Relaxed crystal structures

LiVP (P4/nmm), relaxed in PBEsol:
{"group": "P4/nmm", "origin": 2, "cell": {"a": 3.606, "c": 6.49}, "sites": [["V", "2a", 0.75, 0.25, 0], ["Li", "2c", 0.25, 0.25, 0.6437], ["P", "2c", 0.25, 0.25, 0.246]]}

V3Pd7PH4 (Pmmm), relaxed in PBEsol:
{"group": "Pmmm", "cell": {"a": 3.979, "b": 3.878, "c": 10.861}, "sites": [["P", "1a", 0, 0, 0], ["Pd", "2r", 0, 0.5, 0.1345], ["Pd", "2s", 0.5, 0, 0.1331], ["V", "2q", 0, 0, 0.3244], ["Pd", "2t", 0.5, 0.5, 0.322], ["V", "1g", 0, 0.5, 0.5], ["Pd", "1d", 0.5, 0, 0.5], ["H", "2t", 0.5, 0.5, 0.1499], ["H", "1c", 0, 0, 0.5], ["H", "1h", 0.5, 0.5, 0.5]]}
